Relaxed structures from a DFT study of CH3CHC adsorbed on Al-terminated RuAl(100)

They can include metastable forms and reference structures, such as a clean host or a free molecule. Learned potentials proposed many of the starting structures, and made any amorphous part.

A slab (Al48C3H4Ru36), relaxed in rev-vdW-DF2 with the first 48 atoms held:
91
Lattice="10.7907 0 0 -4.1503 9.9606 0 0 0 27.5" pbc="T T F"
Al 0 0 6
Al 4.15 0.83 6
Al 8.3 1.66 6
Al 1.66 2.49 6
Al 5.81 3.32 6
Al -0.83 4.15 6
Al 3.32 4.98 6
Al 7.471 5.81 6
Al 0.83 6.64 6
Al 4.98 7.471 6
Al -1.66 8.3 6
Al 2.49 9.131 6
Ru 2.075 0.415 7.496
Ru 6.225 1.245 7.496
Ru -0.415 2.075 7.496
Ru 3.735 2.905 7.496
Ru 7.886 3.735 7.496
Ru 1.245 4.565 7.496
Ru 5.395 5.395 7.496
Ru -1.245 6.225 7.496
Ru 2.905 7.056 7.496
Ru 7.055 7.886 7.496
Ru 0.415 8.716 7.496
Ru 4.565 9.546 7.496
Al 0 0 8.993
Al 4.15 0.83 8.993
Al 8.3 1.66 8.993
Al 1.66 2.49 8.993
Al 5.81 3.32 8.993
Al -0.83 4.15 8.993
Al 3.32 4.98 8.993
Al 7.471 5.81 8.993
Al 0.83 6.64 8.993
Al 4.98 7.471 8.993
Al -1.66 8.3 8.993
Al 2.49 9.131 8.993
Ru 2.075 0.415 10.489
Ru 6.225 1.245 10.489
Ru -0.415 2.075 10.489
Ru 3.735 2.905 10.489
Ru 7.886 3.735 10.489
Ru 1.245 4.565 10.489
Ru 5.395 5.395 10.489
Ru -1.245 6.225 10.489
Ru 2.905 7.056 10.489
Ru 7.055 7.886 10.489
Ru 0.415 8.716 10.489
Ru 4.565 9.546 10.489
Al 4.157 0.829 11.966
Al 8.299 1.661 11.96
Al 1.663 2.49 11.962
Al 5.802 3.334 11.995
Al -0.83 4.152 11.962
Al 3.335 4.981 11.97
Al 7.461 5.815 11.981
Al 0.827 6.64 11.967
Al 4.987 7.45 11.971
Al -1.659 8.296 11.968
Al 2.486 9.134 11.967
Al -4.147 9.959 11.962
Ru 2.078 0.416 13.512
Ru 6.228 1.248 13.547
Ru -0.405 2.071 13.528
Ru 3.745 2.909 13.52
Ru 7.885 3.739 13.478
Ru 1.231 4.56 13.513
Ru -1.245 6.222 13.545
Ru 2.909 7.051 13.535
Ru 7.059 7.881 13.533
Ru 0.415 8.713 13.529
Ru 4.565 9.563 13.501
Ru 5.416 5.396 13.639
Al 4.142 0.83 14.788
Al 8.306 1.689 14.777
Al 1.677 2.491 14.783
Al -0.858 4.135 14.784
Al 3.276 4.957 14.787
Al 0.834 6.638 14.79
Al 4.966 7.535 14.769
Al -1.664 8.31 14.793
Al 2.494 9.128 14.784
Al -4.145 9.95 14.783
Al 5.821 3.221 14.942
Al 7.535 5.82 14.88
C 5.764 4.976 15.772
C 6.163 5.688 16.881
H 6.157 6.803 16.903
H 6.63 3.992 18.123
C 6.488 5.078 18.219
H 7.399 5.522 18.652
H 5.671 5.256 18.94

A slab (Al48C3H4Ru36), relaxed in rev-vdW-DF2 with the first 48 atoms held:
91
Lattice="10.7907 0 0 -4.1503 9.9606 0 0 0 27.5" pbc="T T F"
Al 0 0 6
Al 4.15 0.83 6
Al 8.3 1.66 6
Al 1.66 2.49 6
Al 5.81 3.32 6
Al -0.83 4.15 6
Al 3.32 4.98 6
Al 7.471 5.81 6
Al 0.83 6.64 6
Al 4.98 7.471 6
Al -1.66 8.3 6
Al 2.49 9.131 6
Ru 2.075 0.415 7.496
Ru 6.225 1.245 7.496
Ru -0.415 2.075 7.496
Ru 3.735 2.905 7.496
Ru 7.886 3.735 7.496
Ru 1.245 4.565 7.496
Ru 5.395 5.395 7.496
Ru -1.245 6.225 7.496
Ru 2.905 7.056 7.496
Ru 7.055 7.886 7.496
Ru 0.415 8.716 7.496
Ru 4.565 9.546 7.496
Al 0 0 8.993
Al 4.15 0.83 8.993
Al 8.3 1.66 8.993
Al 1.66 2.49 8.993
Al 5.81 3.32 8.993
Al -0.83 4.15 8.993
Al 3.32 4.98 8.993
Al 7.471 5.81 8.993
Al 0.83 6.64 8.993
Al 4.98 7.471 8.993
Al -1.66 8.3 8.993
Al 2.49 9.131 8.993
Ru 2.075 0.415 10.489
Ru 6.225 1.245 10.489
Ru -0.415 2.075 10.489
Ru 3.735 2.905 10.489
Ru 7.886 3.735 10.489
Ru 1.245 4.565 10.489
Ru 5.395 5.395 10.489
Ru -1.245 6.225 10.489
Ru 2.905 7.056 10.489
Ru 7.055 7.886 10.489
Ru 0.415 8.716 10.489
Ru 4.565 9.546 10.489
Al 4.155 0.827 11.964
Al 8.296 1.663 11.965
Al 1.655 2.494 11.963
Al 5.812 3.327 11.981
Al -0.824 4.147 11.966
Al 3.333 4.985 11.994
Al 7.448 5.806 11.97
Al 0.836 6.638 11.962
Al 4.985 7.454 11.97
Al -1.662 8.302 11.961
Al 2.486 9.135 11.966
Al -4.15 9.958 11.962
Ru 2.071 0.408 13.512
Ru -0.411 2.072 13.523
Ru 3.737 2.905 13.481
Ru 7.881 3.735 13.527
Ru -1.23 6.229 13.496
Ru 2.911 7.047 13.514
Ru 7.051 7.882 13.544
Ru 0.412 8.72 13.531
Ru 4.564 9.558 13.509
Ru 6.223 1.243 13.55
Ru 1.247 4.566 13.552
Ru 5.394 5.372 13.636
Al -0.001 0.005 14.79
Al 4.132 0.853 14.783
Al 8.308 1.671 14.791
Al 1.684 2.482 14.778
Al -0.843 4.147 14.779
Al 7.532 5.824 14.769
Al 0.836 6.651 14.787
Al 4.957 7.511 14.787
Al -1.658 8.299 14.788
Al 2.495 9.112 14.782
Al 5.82 3.253 14.881
Al 3.221 4.969 14.943
C 4.979 5.028 15.768
C 5.689 4.614 16.874
H 6.804 4.614 16.895
H 3.989 4.145 18.108
C 5.075 4.283 18.208
H 5.514 3.369 18.64
H 5.253 5.097 18.933

A slab (Al48C3H4Ru36), relaxed in rev-vdW-DF2 with the first 48 atoms held:
91
Lattice="10.7907 0 0 -4.1503 9.9606 0 0 0 27.5" pbc="T T F"
Al 0 0 6
Al 4.15 0.83 6
Al 8.3 1.66 6
Al 1.66 2.49 6
Al 5.81 3.32 6
Al -0.83 4.15 6
Al 3.32 4.98 6
Al 7.471 5.81 6
Al 0.83 6.64 6
Al 4.98 7.471 6
Al -1.66 8.3 6
Al 2.49 9.131 6
Ru 2.075 0.415 7.496
Ru 6.225 1.245 7.496
Ru -0.415 2.075 7.496
Ru 3.735 2.905 7.496
Ru 7.886 3.735 7.496
Ru 1.245 4.565 7.496
Ru 5.395 5.395 7.496
Ru -1.245 6.225 7.496
Ru 2.905 7.056 7.496
Ru 7.055 7.886 7.496
Ru 0.415 8.716 7.496
Ru 4.565 9.546 7.496
Al 0 0 8.993
Al 4.15 0.83 8.993
Al 8.3 1.66 8.993
Al 1.66 2.49 8.993
Al 5.81 3.32 8.993
Al -0.83 4.15 8.993
Al 3.32 4.98 8.993
Al 7.471 5.81 8.993
Al 0.83 6.64 8.993
Al 4.98 7.471 8.993
Al -1.66 8.3 8.993
Al 2.49 9.131 8.993
Ru 2.075 0.415 10.489
Ru 6.225 1.245 10.489
Ru -0.415 2.075 10.489
Ru 3.735 2.905 10.489
Ru 7.886 3.735 10.489
Ru 1.245 4.565 10.489
Ru 5.395 5.395 10.489
Ru -1.245 6.225 10.489
Ru 2.905 7.056 10.489
Ru 7.055 7.886 10.489
Ru 0.415 8.716 10.489
Ru 4.565 9.546 10.489
Al 0.005 0.007 11.98
Al 4.154 0.806 11.963
Al 8.314 1.662 11.979
Al 1.645 2.467 11.98
Al 5.834 3.325 11.963
Al -0.854 4.145 11.963
Al 3.335 5.003 11.979
Al 7.457 5.809 11.979
Al 0.825 6.665 11.963
Al 4.976 7.463 11.98
Al -1.663 8.314 11.979
Al 2.494 9.117 11.979
Ru 3.739 2.903 13.417
Ru 1.241 4.568 13.416
Ru 6.233 1.24 13.543
Ru 7.885 3.735 13.531
Ru -1.253 6.23 13.543
Ru 7.053 7.887 13.53
Ru 0.415 8.716 13.531
Ru 4.568 9.544 13.53
Ru 2.077 0.456 13.573
Ru -0.378 2.092 13.573
Ru 5.357 5.378 13.572
Ru 2.904 7.014 13.571
Al 0.002 0.003 14.808
Al 4.149 0.858 14.783
Al 8.324 1.669 14.795
Al 5.784 3.311 14.784
Al -0.804 4.16 14.783
Al 7.447 5.802 14.794
Al 0.832 6.613 14.784
Al 4.978 7.467 14.807
Al -1.661 8.325 14.795
Al 2.491 9.105 14.794
Al 1.722 2.583 15.024
Al 3.255 4.884 15.027
C 2.478 3.731 16.492
C 2.477 3.752 17.838
H 3.658 5.54 18.082
H 1.95 2.968 18.41
C 3.152 4.782 18.701
H 3.901 4.321 19.369
H 2.429 5.295 19.358

A slab (Al48C3H4Ru36), relaxed in rev-vdW-DF2 with the first 48 atoms held:
91
Lattice="10.7907 0 0 -4.1503 9.9606 0 0 0 27.5" pbc="T T F"
Al 0 0 6
Al 4.15 0.83 6
Al 8.3 1.66 6
Al 1.66 2.49 6
Al 5.81 3.32 6
Al -0.83 4.15 6
Al 3.32 4.98 6
Al 7.471 5.81 6
Al 0.83 6.64 6
Al 4.98 7.471 6
Al -1.66 8.3 6
Al 2.49 9.131 6
Ru 2.075 0.415 7.496
Ru 6.225 1.245 7.496
Ru -0.415 2.075 7.496
Ru 3.735 2.905 7.496
Ru 7.886 3.735 7.496
Ru 1.245 4.565 7.496
Ru 5.395 5.395 7.496
Ru -1.245 6.225 7.496
Ru 2.905 7.056 7.496
Ru 7.055 7.886 7.496
Ru 0.415 8.716 7.496
Ru 4.565 9.546 7.496
Al 0 0 8.993
Al 4.15 0.83 8.993
Al 8.3 1.66 8.993
Al 1.66 2.49 8.993
Al 5.81 3.32 8.993
Al -0.83 4.15 8.993
Al 3.32 4.98 8.993
Al 7.471 5.81 8.993
Al 0.83 6.64 8.993
Al 4.98 7.471 8.993
Al -1.66 8.3 8.993
Al 2.49 9.131 8.993
Ru 2.075 0.415 10.489
Ru 6.225 1.245 10.489
Ru -0.415 2.075 10.489
Ru 3.735 2.905 10.489
Ru 7.886 3.735 10.489
Ru 1.245 4.565 10.489
Ru 5.395 5.395 10.489
Ru -1.245 6.225 10.489
Ru 2.905 7.056 10.489
Ru 7.055 7.886 10.489
Ru 0.415 8.716 10.489
Ru 4.565 9.546 10.489
Al -0.002 0.004 11.965
Al 4.148 0.841 11.973
Al 8.303 1.658 11.965
Al 1.676 2.488 11.994
Al 5.79 3.319 11.969
Al -0.831 4.15 11.957
Al 3.33 4.97 11.977
Al 7.466 5.812 11.962
Al 0.831 6.648 11.962
Al 4.976 7.47 11.967
Al -1.659 8.304 11.964
Al 2.491 9.126 11.969
Ru 2.078 0.424 13.516
Ru 6.223 1.241 13.533
Ru -0.415 2.078 13.536
Ru 7.9 3.741 13.5
Ru 1.247 4.569 13.477
Ru 5.386 5.399 13.543
Ru -1.25 6.235 13.526
Ru 2.904 7.054 13.542
Ru 7.054 7.887 13.511
Ru 0.416 8.705 13.526
Ru 4.566 9.543 13.529
Ru 3.734 2.908 13.639
Al 5.872 3.336 14.749
Al 4.148 0.789 14.809
Al 8.299 1.665 14.78
Al -0.815 4.163 14.775
Al 3.293 5.002 14.846
Al 7.466 5.811 14.781
Al 0.829 6.612 14.785
Al 4.989 7.472 14.796
Al -1.669 8.32 14.785
Al 2.491 9.135 14.793
Al -4.141 9.958 14.784
Al 1.555 2.484 14.923
C 3.207 2.945 15.831
H 5.858 3.04 16.921
C 3.675 3.242 17.083
C 5.078 3.518 17.558
H 5.315 4.595 17.624
H 2.945 3.241 17.91
H 5.24 3.084 18.558

A slab (Al48C3H4Ru36), relaxed in rev-vdW-DF2 with the first 48 atoms held:
91
Lattice="10.7907 0 0 -4.1503 9.9606 0 0 0 27.5" pbc="T T F"
Al 0 0 6
Al 4.15 0.83 6
Al 8.3 1.66 6
Al 1.66 2.49 6
Al 5.81 3.32 6
Al -0.83 4.15 6
Al 3.32 4.98 6
Al 7.471 5.81 6
Al 0.83 6.64 6
Al 4.98 7.471 6
Al -1.66 8.3 6
Al 2.49 9.131 6
Ru 2.075 0.415 7.496
Ru 6.225 1.245 7.496
Ru -0.415 2.075 7.496
Ru 3.735 2.905 7.496
Ru 7.886 3.735 7.496
Ru 1.245 4.565 7.496
Ru 5.395 5.395 7.496
Ru -1.245 6.225 7.496
Ru 2.905 7.056 7.496
Ru 7.055 7.886 7.496
Ru 0.415 8.716 7.496
Ru 4.565 9.546 7.496
Al 0 0 8.993
Al 4.15 0.83 8.993
Al 8.3 1.66 8.993
Al 1.66 2.49 8.993
Al 5.81 3.32 8.993
Al -0.83 4.15 8.993
Al 3.32 4.98 8.993
Al 7.471 5.81 8.993
Al 0.83 6.64 8.993
Al 4.98 7.471 8.993
Al -1.66 8.3 8.993
Al 2.49 9.131 8.993
Ru 2.075 0.415 10.489
Ru 6.225 1.245 10.489
Ru -0.415 2.075 10.489
Ru 3.735 2.905 10.489
Ru 7.886 3.735 10.489
Ru 1.245 4.565 10.489
Ru 5.395 5.395 10.489
Ru -1.245 6.225 10.489
Ru 2.905 7.056 10.489
Ru 7.055 7.886 10.489
Ru 0.415 8.716 10.489
Ru 4.565 9.546 10.489
Al 10.788 0.002 11.962
Al 4.151 0.83 11.962
Al 8.295 1.659 11.967
Al 1.659 2.493 11.962
Al 5.812 3.317 11.967
Al -0.833 4.156 11.966
Al 3.315 4.995 11.97
Al 7.475 5.808 11.967
Al 0.846 6.638 11.995
Al 4.959 7.469 11.971
Al -1.659 8.299 11.96
Al 2.498 9.123 11.981
Ru 2.067 0.422 13.528
Ru 6.222 1.244 13.544
Ru -0.415 2.078 13.512
Ru 3.736 2.89 13.513
Ru 7.883 3.734 13.529
Ru 1.245 4.576 13.521
Ru 5.39 5.397 13.535
Ru -1.243 6.229 13.547
Ru 7.072 7.891 13.501
Ru 0.419 8.716 13.478
Ru 4.559 9.547 13.533
Ru 2.897 7.075 13.64
Al 10.779 0 14.783
Al 4.147 0.799 14.784
Al 8.311 1.66 14.793
Al 1.655 2.506 14.783
Al 5.806 3.322 14.79
Al -0.827 4.142 14.788
Al 3.316 4.929 14.787
Al 7.467 5.813 14.784
Al 5.045 7.482 14.769
Al -1.635 8.316 14.777
Al 0.734 6.612 14.943
Al 2.475 9.195 14.88
C 2.375 7.236 15.773
C 2.879 7.878 16.881
H 3.91 8.302 16.902
H 1.14 7.644 18.133
C 2.195 7.941 18.221
H 2.247 8.953 18.656
H 2.683 7.26 18.939
